Relaxed surfaces of CsSb8Te4Zr12Ge12 (Fmmm)

Miller indices refer to the conventional cell with roughly a = 5.4 Å, b = 16.1 Å, c = 41.6 Å. A slab's termination, or an adsorbate's site, needn't be the most stable one. Unless it was free, the lattice is the bulk crystal's, which may come from another functional.

A (034) slab (5 Cs, 60 Ge, 40 Sb, 20 Te and 60 Zr atoms), relaxed in r2SCAN+rVV10 with the first 73 atoms held:
185
Lattice="5.353 0 0 2.6765 71.7967 0 0 0 28.1628" pbc="T T F"
Sb 2.677 2.759 12.115
Sb 5.353 26.691 12.115
Sb 2.677 50.621 12.116
Zr 2.677 20.503 12.211
Zr 5.353 44.44 12.221
Zr 2.677 68.387 12.207
Ge 1.338 23.063 12.433
Ge 4.015 23.063 12.433
Ge 4.016 46.992 12.429
Ge 6.69 46.992 12.429
Ge 4.016 70.928 12.438
Ge 6.69 70.928 12.438
Zr 5.353 1.654 12.669
Zr 2.677 25.584 12.665
Zr 5.353 49.512 12.67
Sb 5.353 67.308 12.746
Te 5.353 19.358 12.799
Te 2.677 43.282 12.782
Sb 2.677 12.901 13.025
Te 5.353 36.927 12.989
Te 2.677 60.851 12.972
Zr 5.353 6.759 13.103
Zr 2.677 30.697 13.102
Zr 5.353 54.625 13.107
Ge 1.339 9.28 13.334
Ge 4.014 9.28 13.334
Ge 1.339 33.217 13.343
Ge 4.014 33.217 13.343
Ge 4.015 57.146 13.339
Ge 6.691 57.146 13.339
Zr 5.353 11.821 13.564
Zr 2.677 35.769 13.551
Zr 5.353 59.706 13.561
Sb 2.677 5.654 13.656
Sb 5.353 29.587 13.656
Sb 2.677 53.518 13.657
Cs 2.677 64.634 14.081
Sb 5.353 3.952 14.506
Sb 2.677 27.883 14.507
Sb 5.353 51.817 14.506
Zr 5.353 21.702 14.612
Zr 2.677 45.649 14.598
Zr 5.353 69.561 14.602
Ge 1.338 0.324 14.824
Ge 4.015 0.324 14.824
Ge 1.337 24.253 14.82
Ge 4.016 24.253 14.82
Ge 4.016 48.19 14.829
Ge 6.69 48.19 14.829
Zr 2.677 2.845 15.056
Zr 5.353 26.773 15.061
Sb 5.353 44.569 15.137
Zr 2.677 50.712 15.06
Te 2.677 20.543 15.174
Te 2.677 68.416 15.19
Te 5.353 14.189 15.38
Te 2.677 38.112 15.363
Sb 5.353 61.96 15.416
Zr 2.677 7.959 15.493
Zr 5.353 31.887 15.498
Zr 2.677 55.817 15.494
Ge 1.339 10.479 15.734
Ge 4.014 10.479 15.734
Ge 1.338 34.408 15.73
Ge 4.015 34.408 15.73
Ge 4.016 58.339 15.725
Ge 6.69 58.339 15.725
Zr 2.677 13.03 15.942
Sb 5.353 6.849 16.047
Sb 2.677 30.78 16.048
Zr 5.353 36.967 15.952
Sb 5.353 54.712 16.048
Zr 2.677 60.88 15.956
Sb 2.677 57.617 8.019
Te 2.677 10.444 8.179
Te 5.353 34.451 8.157
Zr 5.353 4.434 8.485
Zr 2.677 28.39 8.482
Sb 2.677 51.273 8.529
Zr 5.353 52.295 8.479
Sb 2.677 3.367 8.621
Ge 1.299 6.943 8.58
Ge 4.054 6.943 8.58
Sb 5.353 27.31 8.622
Ge 1.372 30.891 8.576
Ge 3.981 30.891 8.576
Ge 4.049 54.837 8.606
Ge 6.657 54.837 8.606
Zr 5.353 9.42 8.85
Zr 2.677 33.402 8.852
Zr 5.353 57.316 8.942
Cs 5.353 38.396 9.47
Sb 5.353 49.208 9.645
Sb 5.353 1.319 9.667
Sb 2.677 18.657 9.731
Sb 2.677 25.239 9.655
Te 5.353 42.479 9.719
Te 2.677 66.417 9.782
Zr 5.353 19.55 10.015
Zr 2.677 43.542 10.025
Ge 4.023 45.925 10.046
Ge 6.683 45.925 10.046
Zr 5.353 67.428 10.009
Ge 1.36 21.993 10.059
Ge 3.993 21.993 10.059
Ge 4.009 69.872 10.052
Ge 6.697 69.872 10.052
Zr 2.677 0.542 10.298
Zr 5.353 24.482 10.287
Zr 2.677 48.416 10.293
Te 5.353 59.684 10.539
Te 5.353 11.777 10.584
Sb 2.677 35.702 10.628
Zr 2.677 5.524 10.688
Zr 5.353 29.457 10.691
Zr 2.677 53.39 10.692
Ge 1.337 8.067 10.948
Ge 4.016 8.067 10.948
Ge 1.338 32.007 10.934
Ge 4.015 32.007 10.934
Ge 4.009 55.922 10.991
Ge 6.697 55.922 10.991
Zr 2.677 10.637 11.135
Zr 5.353 34.561 11.138
Zr 2.677 58.447 11.13
Sb 5.353 4.405 11.288
Sb 2.677 28.341 11.291
Sb 5.353 52.289 11.267
Cs 5.353 15.593 11.478
Cs 2.677 41.878 16.685
Sb 2.677 5.181 16.896
Sb 5.353 29.129 16.872
Sb 2.677 53.065 16.875
Zr 2.677 22.91 17.025
Zr 5.353 46.833 17.028
Zr 2.677 70.82 17.033
Ge 1.332 1.548 17.172
Ge 4.021 1.548 17.172
Ge 1.339 25.463 17.229
Ge 4.014 25.463 17.229
Ge 4.013 49.404 17.215
Ge 6.693 49.404 17.215
Zr 5.353 4.081 17.471
Sb 5.353 21.769 17.535
Zr 2.677 28.013 17.472
Zr 5.353 51.947 17.475
Te 2.677 45.693 17.579
Te 5.353 69.584 17.623
Zr 5.353 9.054 17.87
Zr 2.677 32.988 17.875
Zr 5.353 56.928 17.865
Ge 1.347 11.545 18.117
Ge 4.006 11.545 18.117
Zr 5.353 13.928 18.138
Ge 4.036 35.477 18.104
Ge 6.67 35.477 18.104
Zr 2.677 37.921 18.148
Ge 4.009 59.395 18.111
Ge 6.697 59.395 18.111
Zr 5.353 61.839 18.154
Te 2.677 14.992 18.444
Sb 5.353 38.813 18.432
Te 2.677 62.85 18.381
Sb 2.677 8.262 18.517
Sb 5.353 32.231 18.508
Sb 2.677 56.152 18.496
Cs 2.677 19.075 18.693
Zr 2.677 0.154 19.221
Zr 5.353 24.069 19.311
Zr 2.677 48.05 19.313
Sb 2.677 30.16 19.54
Sb 5.353 54.103 19.542
Ge 1.373 2.634 19.557
Ge 3.98 2.634 19.557
Sb 5.353 6.197 19.634
Ge 1.305 26.579 19.587
Ge 4.048 26.579 19.587
Ge 3.975 50.527 19.583
Ge 6.731 50.527 19.583
Zr 2.677 5.175 19.684
Zr 5.353 29.081 19.681
Zr 2.677 53.037 19.677
Te 2.677 23.02 20.006
Te 5.353 47.026 19.984
Sb 2.677 71.65 20.144

A (031) slab (4 Cs, 48 Ge, 32 Sb, 16 Te and 48 Zr atoms), relaxed in r2SCAN+rVV10 with the first 58 atoms held:
148
Lattice="5.353 0 0 0 64.7339 0 0 0 26.6397" pbc="T T F"
Ge 1.338 6.815 11.379
Ge 4.015 6.815 11.379
Zr 2.677 17.766 11.365
Ge 1.339 28.391 11.375
Ge 4.014 28.391 11.375
Zr 2.677 39.323 11.362
Ge 1.337 49.97 11.384
Ge 4.016 49.97 11.384
Zr 2.677 60.92 11.354
Zr 0 13.455 11.895
Zr 0 35.04 11.896
Zr 0 56.612 11.899
Sb 2.677 12.229 12.05
Sb 2.677 33.809 12.05
Sb 2.677 55.385 12.051
Sb 0 10.342 12.286
Sb 0 31.918 12.286
Sb 0 53.498 12.286
Zr 2.677 9.115 12.437
Zr 2.677 30.687 12.44
Zr 2.677 52.272 12.441
Zr 0 4.807 12.982
Ge 1.339 15.757 12.952
Ge 4.014 15.757 12.952
Zr 0 26.403 12.974
Ge 1.337 37.336 12.961
Ge 4.016 37.336 12.961
Zr 0 47.961 12.971
Ge 1.338 58.912 12.957
Ge 4.015 58.912 12.957
Te 2.677 3.528 13.127
Sb 2.677 25.206 13.124
Te 2.677 46.686 13.146
Cs 0 22.24 13.494
Te 2.677 62.528 13.843
Sb 2.677 19.274 13.864
Te 2.677 40.952 13.861
Ge 1.337 7.144 14.027
Ge 4.016 7.144 14.027
Zr 0 18.077 14.014
Ge 1.339 28.723 14.037
Ge 4.014 28.723 14.037
Zr 0 39.673 14.006
Ge 1.338 50.302 14.032
Ge 4.015 50.302 14.032
Zr 0 61.253 14.017
Zr 2.677 13.793 14.549
Zr 2.677 56.942 14.547
Zr 2.677 35.365 14.551
Sb 0 12.562 14.702
Sb 0 34.138 14.703
Sb 0 55.716 14.702
Sb 2.677 10.671 14.938
Sb 2.677 32.251 14.938
Sb 2.677 53.829 14.938
Zr 0 9.44 15.092
Zr 0 31.025 15.093
Zr 0 52.602 15.089
Te 2.677 18.112 8.208
Te 2.677 39.795 8.24
Sb 2.677 61.362 8.26
Cs 0 64.721 8.423
Ge 1.336 28.131 8.839
Ge 4.017 28.131 8.839
Ge 1.373 49.622 8.842
Ge 3.98 49.622 8.842
Ge 1.343 6.582 8.86
Ge 4.01 6.582 8.86
Zr 0 17.415 9.006
Sb 2.677 30.827 8.951
Zr 0 39.058 9.04
Zr 0 60.61 9.013
Sb 2.677 9.365 9.117
Sb 0 12.026 9.156
Sb 0 33.569 9.163
Sb 0 55.26 9.159
Zr 2.677 13.143 9.404
Zr 2.677 34.711 9.404
Zr 2.677 56.27 9.396
Sb 2.677 53.003 9.539
Zr 0 8.864 9.83
Zr 0 51.917 9.775
Zr 0 30.438 9.856
Sb 0 46.971 9.853
Te 0 3.311 10.311
Ge 1.349 15.424 10.307
Ge 4.004 15.424 10.307
Te 0 24.937 10.321
Ge 1.356 37.005 10.312
Ge 3.997 37.005 10.312
Ge 1.359 58.585 10.308
Ge 3.994 58.585 10.308
Zr 2.677 4.612 10.361
Zr 2.677 26.133 10.37
Zr 2.677 47.746 10.481
Cs 2.677 43.507 10.613
Te 0 19.134 11.191
Sb 0 40.713 11.247
Te 0 62.307 11.261
Ge 1.33 16.053 15.547
Ge 4.023 16.053 15.547
Ge 1.333 37.638 15.534
Ge 4.02 37.638 15.534
Ge 1.318 59.194 15.537
Ge 4.035 59.194 15.537
Zr 2.677 5.141 15.592
Zr 2.677 26.729 15.609
Zr 2.677 48.324 15.614
Sb 0 3.748 15.722
Te 0 25.353 15.795
Te 0 46.914 15.832
Cs 2.677 0.965 16.437
Zr 2.677 61.426 16.489
Zr 2.677 18.311 16.611
Zr 2.677 39.858 16.602
Ge 1.391 50.639 16.63
Ge 3.962 50.639 16.63
Ge 1.354 7.459 16.667
Ge 3.999 7.459 16.667
Te 0 19.502 16.672
Ge 1.35 29.061 16.674
Ge 4.003 29.061 16.674
Te 0 41.042 16.677
Zr 0 14.036 17.146
Sb 0 62.202 17.129
Zr 0 35.622 17.154
Zr 0 57.272 17.225
Sb 2.677 56.176 17.447
Zr 2.677 9.751 17.578
Zr 2.677 31.343 17.585
Zr 2.677 52.949 17.61
Sb 0 10.877 17.827
Sb 0 32.454 17.83
Sb 2.677 35.071 17.812
Sb 0 54.037 17.765
Zr 0 5.405 17.929
Sb 2.677 13.557 17.914
Zr 0 27.072 17.979
Zr 0 48.717 17.973
Ge 1.34 16.315 18.08
Ge 4.013 16.315 18.08
Ge 1.346 37.888 18.065
Ge 4.007 37.888 18.065
Ge 1.378 59.552 18.093
Ge 3.975 59.552 18.093
Te 2.677 4.657 18.722
Te 2.677 26.379 18.775
Sb 2.677 48.682 18.828

A (103) slab (5 Cs, 60 Ge, 40 Sb, 20 Te and 60 Zr atoms), relaxed in r2SCAN+rVV10 with the first 59 atoms held:
185
Lattice="16.0358 0 0 0 22.8679 0 0 0 28.4275" pbc="T T F"
Zr 0 8.911 12.236
Zr 5.343 8.916 12.234
Zr 10.693 8.916 12.234
Cs 0 0 12.719
Zr 0 13.957 13.202
Zr 5.343 13.951 13.204
Zr 10.693 13.951 13.204
Sb 2.673 12.794 13.638
Sb 8.018 12.796 13.638
Sb 13.363 12.794 13.638
Ge 1.341 16.437 13.701
Ge 4.009 16.436 13.702
Ge 6.677 16.437 13.702
Ge 9.359 16.437 13.702
Ge 12.027 16.436 13.702
Ge 14.695 16.437 13.701
Te 2.682 20.163 13.734
Te 13.354 20.163 13.734
Zr 2.667 4.85 13.759
Zr 8.018 4.868 13.752
Zr 13.369 4.85 13.759
Sb 8.018 20.069 13.769
Te 5.336 3.645 14.211
Te 10.7 3.645 14.211
Sb 0 3.738 14.176
Ge 1.341 7.37 14.242
Ge 4.009 7.371 14.243
Ge 6.677 7.371 14.244
Ge 9.359 7.371 14.244
Ge 12.027 7.371 14.243
Ge 14.695 7.37 14.242
Zr 0 18.939 14.192
Zr 5.351 18.958 14.186
Zr 10.685 18.958 14.186
Sb 0 11.012 14.307
Sb 5.345 11.014 14.306
Sb 10.691 11.014 14.306
Zr 2.675 9.856 14.74
Zr 8.018 9.85 14.742
Zr 13.361 9.856 14.74
Cs 8.018 0.94 15.225
Zr 2.675 14.891 15.71
Zr 8.018 14.897 15.708
Zr 13.361 14.891 15.71
Sb 0 13.736 16.144
Sb 5.345 13.734 16.144
Sb 10.691 13.734 16.144
Ge 1.341 17.377 16.208
Ge 4.009 17.376 16.208
Ge 6.677 17.377 16.207
Ge 9.359 17.377 16.207
Ge 12.027 17.376 16.208
Ge 14.695 17.377 16.208
Te 5.336 21.103 16.24
Te 10.7 21.103 16.24
Zr 0 5.808 16.258
Zr 5.351 5.79 16.265
Zr 10.685 5.79 16.265
Sb 0 21.009 16.275
Sb 2.689 11.118 8.319
Sb 13.347 11.118 8.319
Zr 5.338 12.141 8.344
Zr 10.698 12.141 8.344
Sb 0 2.941 8.355
Sb 8.018 11.053 8.39
Zr 0 12.121 8.396
Sb 8.018 17.392 8.445
Te 5.384 2.236 8.608
Te 10.652 2.236 8.608
Ge 1.288 14.613 8.731
Ge 4.025 14.617 8.65
Ge 12.011 14.617 8.65
Ge 14.748 14.613 8.731
Te 2.662 18.165 8.675
Te 13.374 18.165 8.675
Ge 6.632 14.631 8.819
Ge 9.404 14.631 8.819
Zr 2.741 3.28 8.986
Zr 13.294 3.28 8.986
Zr 8.018 3.267 9.058
Ge 4.032 5.672 9.24
Ge 12.004 5.672 9.24
Sb 0 8.932 9.197
Sb 5.339 8.945 9.208
Sb 10.697 8.945 9.208
Ge 1.304 5.648 9.256
Ge 14.732 5.648 9.256
Ge 6.656 5.673 9.277
Ge 9.379 5.673 9.277
Zr 0 17.08 9.265
Zr 5.283 17.062 9.287
Zr 10.752 17.062 9.287
Zr 8.018 8.096 9.746
Zr 2.671 8.103 9.751
Zr 13.365 8.103 9.751
Cs 8.018 22.011 10.128
Zr 2.67 12.981 10.673
Zr 8.018 12.989 10.683
Zr 13.365 12.981 10.673
Sb 5.347 11.817 11.134
Sb 10.689 11.817 11.134
Zr 5.365 3.995 11.23
Zr 10.67 3.995 11.23
Sb 0 11.823 11.166
Ge 1.336 15.489 11.196
Ge 3.992 15.477 11.184
Ge 6.667 15.478 11.245
Ge 9.369 15.478 11.245
Ge 12.044 15.477 11.184
Ge 14.7 15.489 11.196
Te 5.397 19.242 11.196
Te 10.638 19.242 11.196
Zr 0 4.046 11.266
Sb 0 19.135 11.288
Zr 2.665 18.024 11.642
Zr 13.371 18.024 11.642
Te 2.662 2.652 11.704
Te 13.373 2.652 11.704
Ge 3.989 6.448 11.73
Ge 12.047 6.448 11.73
Ge 6.696 6.452 11.735
Ge 9.34 6.452 11.735
Zr 8.018 17.946 11.665
Sb 8.018 2.687 11.753
Ge 1.369 6.457 11.763
Ge 14.667 6.457 11.763
Sb 2.671 10.1 11.812
Sb 8.018 10.1 11.809
Sb 13.365 10.1 11.812
Sb 8.018 4.658 16.662
Ge 1.349 8.308 16.698
Ge 6.677 8.328 16.743
Ge 9.358 8.328 16.743
Ge 14.687 8.308 16.698
Zr 2.667 19.82 16.733
Zr 8.018 19.798 16.726
Zr 13.369 19.82 16.733
Te 2.633 4.552 16.752
Te 13.403 4.552 16.752
Ge 4.026 8.328 16.757
Ge 12.01 8.328 16.757
Sb 2.669 11.995 16.815
Sb 8.018 11.992 16.779
Sb 13.367 11.995 16.815
Zr 0 10.809 17.258
Zr 5.345 10.833 17.273
Zr 10.691 10.833 17.273
Cs 0 1.749 17.773
Zr 0 15.719 18.199
Zr 5.353 15.726 18.188
Zr 10.683 15.726 18.188
Zr 2.739 6.735 18.658
Zr 13.297 6.735 18.658
Zr 8.018 6.768 18.665
Sb 2.686 14.904 18.747
Sb 8.018 14.893 18.747
Sb 13.35 14.904 18.747
Ge 1.367 18.124 18.696
Ge 14.669 18.124 18.696
Ge 4.013 18.153 18.691
Ge 6.691 18.168 18.71
Ge 9.345 18.168 18.71
Ge 12.023 18.153 18.691
Zr 0 20.52 18.977
Zr 5.339 20.578 18.968
Zr 10.696 20.578 18.968
Ge 1.387 9.161 19.115
Ge 14.648 9.161 19.115
Ge 6.727 9.211 19.213
Ge 9.309 9.211 19.213
Te 5.38 5.576 19.269
Te 10.656 5.576 19.269
Ge 3.997 9.182 19.294
Ge 12.039 9.182 19.294
Sb 8.018 21.4 19.407
Te 2.652 21.562 19.361
Te 13.384 21.562 19.361
Sb 0 6.402 19.491
Zr 8.018 11.717 19.541
Sb 0 12.777 19.537
Zr 2.671 11.65 19.603
Zr 13.365 11.65 19.603
Sb 5.309 12.674 19.654
Sb 10.727 12.674 19.654
Cs 8.018 2.535 19.864
